Relaxed surfaces of TiVO4 (I41md)

Miller indices refer to the conventional cell with roughly a = 6.4 Å, c = 5.9 Å. A slab's termination, or an adsorbate's site, needn't be the most stable one. Unless it was free, the lattice is the bulk crystal's, which may come from another functional.

A (100) slab with OH added as an adsorbate (1 H, 25 O, 6 Ti and 6 V atoms, net moment 5 μB), relaxed in r2SCAN+U with the first 12 atoms held:
38
Lattice="5.9364 0 0 0 6.4008 0 0 0 23.7206" pbc="T T F"
O 4.357 6.391 6.097
O 1.597 6.396 6.157
V 2.993 6.391 7.072
O 0.06 1.941 7.157
O 2.933 1.936 7.24
O 0.058 4.444 7.157
O 2.926 4.457 7.245
Ti 5.903 6.396 7.397
Ti 1.492 3.191 7.526
V 4.468 3.197 7.456
O 4.456 6.399 8.608
O 1.409 6.396 8.723
O 1.464 3.189 9.344
O 4.439 3.192 9.337
V 1.495 0.007 10.548
Ti 4.425 0.043 10.601
O 2.969 1.259 10.606
O 5.9 1.313 10.602
V 5.922 3.232 10.584
O 2.977 5.146 10.588
O 5.907 5.068 10.593
Ti 2.857 3.232 10.681
O 1.483 3.19 11.891
O 4.452 3.216 11.883
O 1.411 6.382 12.446
O 4.452 6.382 12.596
V 4.498 3.198 13.605
Ti 0.095 6.389 13.735
O 3.072 1.943 13.848
O 5.916 1.962 13.977
O 3.046 4.438 13.954
O 5.929 4.438 13.98
V 3.113 0.012 14.098
Ti 1.532 3.199 14.154
O 1.635 0.027 14.977
O 4.39 0.018 15.122
O 1.587 3.032 15.941
H 1.289 2.253 16.424

A (100) slab with OH added as an adsorbate (1 H, 25 O, 6 Ti and 6 V atoms, net moment 5 μB), relaxed in r2SCAN+U with the first 12 atoms held:
38
Lattice="5.9364 0 0 0 6.4008 0 0 0 23.7206" pbc="T T F"
O 4.357 6.391 6.097
O 1.597 6.396 6.157
V 2.993 6.391 7.072
O 0.06 1.941 7.157
O 2.933 1.936 7.24
O 0.058 4.444 7.157
O 2.926 4.457 7.245
Ti 5.903 6.396 7.397
Ti 1.492 3.191 7.526
V 4.468 3.197 7.456
O 4.456 6.399 8.608
O 1.409 6.396 8.723
O 1.467 3.191 9.344
O 4.446 3.19 9.337
V 1.5 0.006 10.544
Ti 4.431 0.026 10.606
O 2.975 1.256 10.6
O 5.899 1.317 10.605
V 5.93 3.223 10.586
O 2.974 5.145 10.59
O 5.904 5.068 10.593
Ti 2.867 3.22 10.677
O 1.494 3.192 11.893
O 4.457 3.214 11.882
O 1.405 6.383 12.435
O 4.446 6.38 12.605
V 4.509 3.195 13.604
Ti 0.136 6.396 13.753
O 3.087 1.945 13.888
O 3.071 4.439 13.942
O 5.93 1.954 13.951
O 0.009 4.433 13.996
V 3.163 0.003 14.099
Ti 1.537 3.202 14.15
O 1.663 0.026 14.966
O 4.426 0.009 15.136
O 1.576 3.03 15.935
H 1.534 2.187 16.398

A (100) slab with O added as an adsorbate (25 O, 6 Ti and 6 V atoms, net moment 2 μB), relaxed in r2SCAN+U with the first 12 atoms held:
37
Lattice="5.9364 0 0 0 6.4008 0 0 0 23.7206" pbc="T T F"
O 4.357 6.391 6.097
O 1.597 6.396 6.157
V 2.993 6.391 7.072
O 0.06 1.941 7.157
O 2.933 1.936 7.24
O 0.058 4.444 7.157
O 2.926 4.457 7.245
Ti 5.903 6.396 7.397
Ti 1.492 3.191 7.526
V 4.468 3.197 7.456
O 4.456 6.399 8.608
O 1.409 6.396 8.723
O 4.481 3.196 9.132
O 1.488 3.192 9.322
V 1.504 0.006 10.636
O 2.977 1.283 10.564
O 5.886 1.348 10.563
V 0.031 3.209 10.618
O 5.885 5.035 10.554
O 2.98 5.119 10.572
Ti 4.427 0.018 10.669
Ti 2.838 3.213 10.756
O 1.444 3.199 11.859
O 4.446 3.191 11.853
O 1.403 0.001 12.401
O 4.444 6.394 12.534
V 4.453 3.185 13.639
O 3.142 1.981 13.94
O 3.142 4.403 13.94
Ti 0.004 6.384 13.921
O 5.812 1.982 13.964
O 5.797 4.398 13.968
V 3.076 6.396 14.045
Ti 1.49 3.199 14.398
O 1.544 6.365 14.922
O 4.465 6.398 15.058
O 1.521 3.189 15.996

A (100) slab with O added as an adsorbate (25 O, 6 Ti and 6 V atoms, net moment 4 μB), relaxed in r2SCAN+U with the first 12 atoms held:
37
Lattice="5.9364 0 0 0 6.4008 0 0 0 23.7206" pbc="T T F"
O 4.357 6.391 6.097
O 1.597 6.396 6.157
V 2.993 6.391 7.072
O 0.06 1.941 7.157
O 2.933 1.936 7.24
O 0.058 4.444 7.157
O 2.926 4.457 7.245
Ti 5.903 6.396 7.397
Ti 1.492 3.191 7.526
V 4.468 3.197 7.456
O 4.456 6.399 8.608
O 1.409 6.396 8.723
O 4.479 3.198 9.127
O 1.505 3.194 9.321
O 5.881 1.345 10.547
O 5.877 5.039 10.539
V 1.511 0.01 10.611
O 2.985 1.278 10.575
V 0.034 3.221 10.609
O 2.992 5.132 10.586
Ti 4.435 0.034 10.679
Ti 2.853 3.223 10.777
O 1.446 3.204 11.848
O 4.469 3.19 11.838
O 1.339 6.396 12.369
O 4.457 0.01 12.591
V 4.543 3.184 13.637
O 3.155 1.943 13.889
O 3.152 4.486 13.914
Ti 0.158 6.398 13.903
O 5.926 1.945 14.031
O 5.916 4.459 14.01
V 3.236 6.384 14.106
Ti 1.576 3.21 14.425
O 1.707 0.007 14.936
O 4.492 0.008 15.153
O 1.655 3.216 16.026

A (100) slab with O added as an adsorbate (25 O, 6 Ti and 6 V atoms, net moment 4 μB), relaxed in r2SCAN+U with the first 12 atoms held:
37
Lattice="5.9364 0 0 0 6.4008 0 0 0 23.7206" pbc="T T F"
O 4.357 6.391 6.097
O 1.597 6.396 6.157
V 2.993 6.391 7.072
O 0.06 1.941 7.157
O 2.933 1.936 7.24
O 0.058 4.444 7.157
O 2.926 4.457 7.245
Ti 5.903 6.396 7.397
Ti 1.492 3.191 7.526
V 4.468 3.197 7.456
O 4.456 6.399 8.608
O 1.409 6.396 8.723
O 4.48 3.196 9.127
O 1.503 3.194 9.316
O 5.887 1.337 10.546
O 5.88 5.05 10.543
V 1.505 0 10.602
Ti 4.433 0.016 10.643
O 2.979 1.271 10.576
V 0.025 3.209 10.626
O 2.986 5.129 10.569
Ti 2.864 3.211 10.787
O 4.47 3.194 11.824
O 1.445 3.204 11.858
O 1.359 6.366 12.38
O 4.438 0.01 12.579
V 4.529 3.175 13.687
Ti 0.123 0.035 13.862
O 0.026 1.904 13.94
O 3.074 4.507 13.853
O 3.195 2 13.96
O 5.839 4.408 14.03
V 3.191 6.302 14.065
Ti 1.545 3.194 14.397
O 1.679 0.024 14.915
O 4.461 6.374 15.11
O 1.602 3.219 15.999

A (100) slab (24 O, 6 Ti and 6 V atoms, net moment 6 μB), relaxed in r2SCAN+U with the first 12 atoms held:
36
Lattice="5.9364 0 0 0 6.4008 0 0 0 23.7206" pbc="T T F"
O 4.357 6.391 6.097
O 1.597 6.396 6.157
V 2.993 6.391 7.072
O 0.06 1.941 7.157
O 2.933 1.936 7.24
O 0.058 4.444 7.157
O 2.926 4.457 7.245
Ti 5.903 6.396 7.397
Ti 1.492 3.191 7.526
V 4.468 3.197 7.456
O 4.456 6.399 8.608
O 1.409 6.396 8.723
O 4.448 3.195 9.345
O 1.469 3.194 9.352
Ti 2.973 3.199 10.538
O 2.972 1.273 10.59
O 5.912 1.347 10.609
V 5.928 3.2 10.609
O 5.911 5.043 10.608
O 2.972 5.12 10.59
V 1.502 6.398 10.601
Ti 4.436 0 10.693
O 1.503 3.196 11.887
O 4.434 3.196 11.917
O 1.42 6.396 12.44
O 4.446 6.398 12.548
Ti 1.505 3.196 13.701
V 4.455 3.196 13.659
Ti 0.13 6.397 13.924
O 0.003 1.997 14.005
O 2.999 1.994 14.016
O 0.002 4.396 14.003
O 3 4.398 14.016
V 3.132 6.396 14.082
O 1.547 6.397 15.004
O 4.479 6.396 15.085

A (100) slab with O2H added as an adsorbate (1 H, 26 O, 6 Ti and 6 V atoms, net moment 5 μB), relaxed in r2SCAN+U with the first 12 atoms held:
39
Lattice="5.9364 0 0 0 6.4008 0 0 0 23.7206" pbc="T T F"
O 4.357 6.391 6.097
O 1.597 6.396 6.157
V 2.993 6.391 7.072
O 0.06 1.941 7.157
O 2.933 1.936 7.24
O 0.058 4.444 7.157
O 2.926 4.457 7.245
Ti 5.903 6.396 7.397
Ti 1.492 3.191 7.526
V 4.468 3.197 7.456
O 4.456 6.399 8.608
O 1.409 6.396 8.723
O 1.481 3.2 9.347
O 4.421 3.202 9.346
V 1.492 0.01 10.554
Ti 4.433 0.031 10.594
O 2.967 1.264 10.606
O 5.904 1.328 10.568
V 5.931 3.221 10.611
O 2.97 5.145 10.605
O 5.911 5.069 10.582
Ti 2.929 3.226 10.654
O 1.466 3.186 11.889
O 4.474 3.201 11.916
O 1.368 0.013 12.445
O 4.498 0.007 12.535
O 3.005 1.899 13.706
V 4.433 3.196 13.693
O 2.965 4.506 13.664
Ti 0.017 0.001 13.751
Ti 1.503 3.196 13.917
O 5.899 4.427 14.01
V 3.013 6.394 14.015
O 5.893 1.97 14.053
O 1.614 6.387 14.96
O 4.324 6.364 15.042
O 2.173 3.257 15.73
O 3.61 3.264 15.788
H 3.779 4.12 16.22

A (100) slab with O2H added as an adsorbate (1 H, 26 O, 6 Ti and 6 V atoms, net moment 5 μB), relaxed in r2SCAN+U with the first 12 atoms held:
39
Lattice="5.9364 0 0 0 6.4008 0 0 0 23.7206" pbc="T T F"
O 4.357 6.391 6.097
O 1.597 6.396 6.157
V 2.993 6.391 7.072
O 0.06 1.941 7.157
O 2.933 1.936 7.24
O 0.058 4.444 7.157
O 2.926 4.457 7.245
Ti 5.903 6.396 7.397
Ti 1.492 3.191 7.526
V 4.468 3.197 7.456
O 4.456 6.399 8.608
O 1.409 6.396 8.723
O 1.461 3.196 9.345
O 4.444 3.2 9.341
V 1.494 0.01 10.541
Ti 4.421 0.047 10.601
O 2.968 1.264 10.591
O 5.903 1.316 10.596
V 5.916 3.23 10.585
O 2.979 5.147 10.594
O 5.907 5.071 10.608
Ti 2.843 3.235 10.693
O 1.484 3.189 11.916
O 4.447 3.188 11.874
O 1.424 0.003 12.441
O 4.44 0.023 12.598
V 4.502 3.21 13.594
Ti 0.129 0.021 13.731
O 5.917 1.947 13.931
O 3.088 4.477 13.86
O 3.07 1.991 13.977
O 5.935 4.443 13.991
V 3.157 6.387 14.09
Ti 1.528 3.2 14.202
O 1.656 6.378 14.967
O 4.417 6.398 15.128
O 1.077 2.782 15.966
O 2.005 3.864 16.167
H 1.445 4.651 16.328

A (100) slab with O2H added as an adsorbate (1 H, 26 O, 6 Ti and 6 V atoms, net moment 5 μB), relaxed in r2SCAN+U with the first 12 atoms held:
39
Lattice="5.9364 0 0 0 6.4008 0 0 0 23.7206" pbc="T T F"
O 4.357 6.391 6.097
O 1.597 6.396 6.157
V 2.993 6.391 7.072
O 0.06 1.941 7.157
O 2.933 1.936 7.24
O 0.058 4.444 7.157
O 2.926 4.457 7.245
Ti 5.903 6.396 7.397
Ti 1.492 3.191 7.526
V 4.468 3.197 7.456
O 4.456 6.399 8.608
O 1.409 6.396 8.723
O 1.484 3.2 9.348
O 4.424 3.2 9.345
V 1.494 0.01 10.552
Ti 4.437 0.031 10.592
O 2.967 1.263 10.601
O 5.904 1.327 10.568
V 0.001 3.223 10.615
O 2.969 5.147 10.607
O 5.905 5.067 10.578
Ti 2.933 3.224 10.65
O 1.469 3.189 11.89
O 4.477 3.191 11.916
O 1.361 0.008 12.441
O 4.499 0.013 12.538
O 2.981 4.507 13.639
Ti 0.022 0.004 13.749
O 2.999 1.897 13.733
V 4.435 3.192 13.691
Ti 1.505 3.21 13.923
O 5.899 1.965 14.04
O 5.902 4.422 14.029
V 3.024 6.39 14.018
O 1.621 6.382 14.957
O 4.324 6.342 15.052
O 2.184 3.308 15.727
O 3.62 3.315 15.791
H 3.793 4.196 16.17

A (100) slab with OH added as an adsorbate (1 H, 25 O, 6 Ti and 6 V atoms, net moment 5 μB), relaxed in r2SCAN+U with the first 12 atoms held:
38
Lattice="5.9364 0 0 0 6.4008 0 0 0 23.7206" pbc="T T F"
O 4.357 6.391 6.097
O 1.597 6.396 6.157
V 2.993 6.391 7.072
O 0.06 1.941 7.157
O 2.933 1.936 7.24
O 0.058 4.444 7.157
O 2.926 4.457 7.245
Ti 5.903 6.396 7.397
Ti 1.492 3.191 7.526
V 4.468 3.197 7.456
O 4.456 6.399 8.608
O 1.409 6.396 8.723
O 1.468 3.192 9.336
O 4.435 3.198 9.338
V 1.49 6.395 10.531
Ti 4.42 0.006 10.612
O 2.959 1.25 10.595
O 5.907 1.318 10.604
V 5.89 3.199 10.609
O 2.968 5.139 10.596
O 5.91 5.074 10.594
Ti 3.06 3.203 10.665
O 1.473 3.213 11.839
O 4.443 3.197 11.928
O 1.417 6.39 12.467
O 4.441 0.001 12.578
Ti 1.489 3.193 13.627
Ti 0.044 0.006 13.709
O 0.058 1.968 13.925
O 2.933 1.958 13.859
O 2.953 4.473 13.903
O 0.024 4.457 13.981
V 3.019 0.004 14.093
V 4.457 3.224 14.063
O 1.601 0.019 15.003
O 4.347 0.074 15.089
O 4.41 3.029 15.807
H 4.375 2.137 16.182

A (100) slab with OH added as an adsorbate (1 H, 25 O, 6 Ti and 6 V atoms, net moment 5 μB), relaxed in r2SCAN+U with the first 12 atoms held:
38
Lattice="5.9364 0 0 0 6.4008 0 0 0 23.7206" pbc="T T F"
O 4.357 6.391 6.097
O 1.597 6.396 6.157
V 2.993 6.391 7.072
O 0.06 1.941 7.157
O 2.933 1.936 7.24
O 0.058 4.444 7.157
O 2.926 4.457 7.245
Ti 5.903 6.396 7.397
Ti 1.492 3.191 7.526
V 4.468 3.197 7.456
O 4.456 6.399 8.608
O 1.409 6.396 8.723
O 1.469 3.189 9.336
O 4.435 3.189 9.338
V 1.489 6.396 10.529
Ti 4.42 0.004 10.609
O 2.959 1.251 10.601
O 5.911 1.314 10.603
V 5.893 3.203 10.609
O 2.967 5.139 10.589
O 5.905 5.07 10.591
Ti 3.063 3.201 10.665
O 1.472 3.22 11.838
O 4.444 3.188 11.928
O 1.416 6.37 12.464
O 4.443 6.386 12.575
Ti 1.488 3.203 13.627
Ti 0.044 6.399 13.705
O 2.923 1.937 13.841
O 0.061 1.955 13.924
O 2.964 4.455 13.914
O 0.024 4.443 13.982
V 3.018 0.01 14.089
V 4.456 3.204 14.06
O 1.6 0.005 15
O 4.346 0.061 15.087
O 4.401 2.981 15.801
H 4.443 2.072 16.135

A (100) slab with O added as an adsorbate (25 O, 6 Ti and 6 V atoms, net moment 4 μB), relaxed in r2SCAN+U with the first 12 atoms held:
37
Lattice="5.9364 0 0 0 6.4008 0 0 0 23.7206" pbc="T T F"
O 4.357 6.391 6.097
O 1.597 6.396 6.157
V 2.993 6.391 7.072
O 0.06 1.941 7.157
O 2.933 1.936 7.24
O 0.058 4.444 7.157
O 2.926 4.457 7.245
Ti 5.903 6.396 7.397
Ti 1.492 3.191 7.526
V 4.468 3.197 7.456
O 4.456 6.399 8.608
O 1.409 6.396 8.723
O 1.465 3.194 9.331
O 4.441 3.195 9.33
V 1.484 6.398 10.512
Ti 4.417 0.001 10.62
O 2.958 1.246 10.608
O 5.915 1.308 10.609
V 5.878 3.201 10.601
O 2.959 5.148 10.607
O 5.916 5.082 10.609
Ti 3.069 3.199 10.676
O 1.472 3.195 11.881
O 4.445 3.196 11.863
O 1.415 6.395 12.498
O 4.438 6.395 12.611
Ti 1.489 3.192 13.652
Ti 0.077 6.389 13.736
O 3.004 1.972 13.95
O 0.012 1.971 14.004
O 0.013 4.418 14.002
O 3.002 4.418 13.95
V 3.065 6.388 14.112
V 4.461 3.188 14.31
O 1.621 6.397 15.003
O 4.361 6.393 15.117
O 4.44 3.191 15.868

A (100) slab with O2H added as an adsorbate (1 H, 26 O, 6 Ti and 6 V atoms, net moment 5 μB), relaxed in r2SCAN+U with the first 12 atoms held:
39
Lattice="5.9364 0 0 0 6.4008 0 0 0 23.7206" pbc="T T F"
O 4.357 6.391 6.097
O 1.597 6.396 6.157
V 2.993 6.391 7.072
O 0.06 1.941 7.157
O 2.933 1.936 7.24
O 0.058 4.444 7.157
O 2.926 4.457 7.245
Ti 5.903 6.396 7.397
Ti 1.492 3.191 7.526
V 4.468 3.197 7.456
O 4.456 6.399 8.608
O 1.409 6.396 8.723
O 1.464 3.204 9.335
O 4.432 3.214 9.341
V 1.487 0.002 10.525
Ti 4.415 0.017 10.604
O 2.958 1.258 10.573
O 5.905 1.325 10.587
V 5.888 3.207 10.614
O 2.962 5.148 10.617
O 5.915 5.083 10.61
Ti 3.065 3.208 10.676
O 1.47 3.179 11.835
O 4.437 3.187 11.941
O 1.42 0.054 12.477
O 4.445 0.05 12.566
Ti 1.486 3.227 13.622
Ti 0.022 0.032 13.69
O 2.932 1.94 13.842
O 0.036 4.479 13.839
O 2.931 4.485 13.87
O 0.044 2.003 14.045
V 2.98 0.04 14.08
V 4.455 3.221 14.11
O 1.581 6.396 15.008
O 4.323 6.389 15.081
O 3.889 2.865 15.808
O 4.861 3.867 16.091
H 4.359 4.717 16.124

A (100) slab with O2H added as an adsorbate (1 H, 26 O, 6 Ti and 6 V atoms, net moment 5 μB), relaxed in r2SCAN+U with the first 12 atoms held:
39
Lattice="5.9364 0 0 0 6.4008 0 0 0 23.7206" pbc="T T F"
O 4.357 6.391 6.097
O 1.597 6.396 6.157
V 2.993 6.391 7.072
O 0.06 1.941 7.157
O 2.933 1.936 7.24
O 0.058 4.444 7.157
O 2.926 4.457 7.245
Ti 5.903 6.396 7.397
Ti 1.492 3.191 7.526
V 4.468 3.197 7.456
O 4.456 6.399 8.608
O 1.409 6.396 8.723
O 1.471 3.199 9.342
O 4.441 3.204 9.338
V 1.496 0.003 10.538
Ti 4.421 0.023 10.609
O 2.967 1.26 10.574
O 5.9 1.324 10.601
Ti 3.039 3.216 10.649
V 5.903 3.213 10.616
O 2.971 5.142 10.592
O 5.909 5.073 10.607
O 1.489 3.182 11.857
O 4.436 3.2 11.925
O 1.438 0.015 12.442
O 4.408 0.015 12.58
Ti 1.458 3.182 13.668
Ti 0.063 6.399 13.694
O 0.032 4.465 13.823
O 0.035 1.943 13.886
O 2.954 1.959 13.941
V 4.442 3.206 13.938
O 2.937 4.445 13.925
V 3.048 6.387 14.092
O 1.594 6.387 14.981
O 4.369 6.393 15.081
O 4.718 3.305 15.743
O 0.114 3.308 16.211
H 0.161 4.185 16.625

A (100) slab with O2H added as an adsorbate (1 H, 26 O, 6 Ti and 6 V atoms, net moment 5 μB), relaxed in r2SCAN+U with the first 12 atoms held:
39
Lattice="5.9364 0 0 0 6.4008 0 0 0 23.7206" pbc="T T F"
O 4.357 6.391 6.097
O 1.597 6.396 6.157
V 2.993 6.391 7.072
O 0.06 1.941 7.157
O 2.933 1.936 7.24
O 0.058 4.444 7.157
O 2.926 4.457 7.245
Ti 5.903 6.396 7.397
Ti 1.492 3.191 7.526
V 4.468 3.197 7.456
O 4.456 6.399 8.608
O 1.409 6.396 8.723
O 1.481 3.195 9.343
O 4.423 3.193 9.343
V 1.492 0.014 10.538
Ti 4.431 0.05 10.599
O 2.961 1.264 10.606
O 5.905 1.321 10.581
V 5.905 3.242 10.617
O 2.965 5.148 10.599
O 5.907 5.066 10.57
Ti 3.022 3.238 10.653
O 1.456 3.204 11.863
O 4.459 3.203 11.934
O 1.374 6.379 12.443
O 4.496 6.382 12.547
O 2.964 1.879 13.678
Ti 1.556 3.184 13.697
O 2.957 4.492 13.747
Ti 0.044 6.383 13.736
V 4.493 3.188 13.891
O 0.047 1.964 14.01
O 0.042 4.421 14.019
V 3.033 6.388 14.036
O 1.629 0.027 14.986
O 4.342 0.007 15.049
O 3.959 3.103 15.669
O 2.554 3.089 15.909
H 2.439 2.204 16.296

A (100) slab (24 O, 6 Ti and 6 V atoms, net moment 6 μB), relaxed in r2SCAN+U with the first 12 atoms held:
36
Lattice="5.9364 0 0 0 6.4008 0 0 0 23.7206" pbc="T T F"
O 4.357 6.391 6.097
O 1.597 6.396 6.157
V 2.993 6.391 7.072
O 0.06 1.941 7.157
O 2.933 1.936 7.24
O 0.058 4.444 7.157
O 2.926 4.457 7.245
Ti 5.903 6.396 7.397
Ti 1.492 3.191 7.526
V 4.468 3.197 7.456
O 4.456 6.399 8.608
O 1.409 6.396 8.723
O 1.475 3.194 9.341
O 4.436 3.195 9.331
V 1.489 0.019 10.556
Ti 4.426 0.056 10.644
O 2.964 1.266 10.601
O 5.901 1.321 10.596
Ti 3.008 3.244 10.605
V 5.905 3.246 10.601
O 2.968 5.149 10.598
O 5.905 5.066 10.593
O 1.478 3.197 11.861
O 4.442 3.196 11.87
O 1.392 6.394 12.451
O 4.453 6.397 12.605
Ti 1.522 3.192 13.679
V 4.499 3.195 13.753
Ti 0.094 6.391 13.796
O 0.088 1.947 14.05
O 2.963 1.93 13.957
O 0.094 4.446 14.046
O 2.966 4.451 13.968
V 3.08 6.395 14.134
O 1.637 6.395 15.027
O 4.399 6.394 15.127
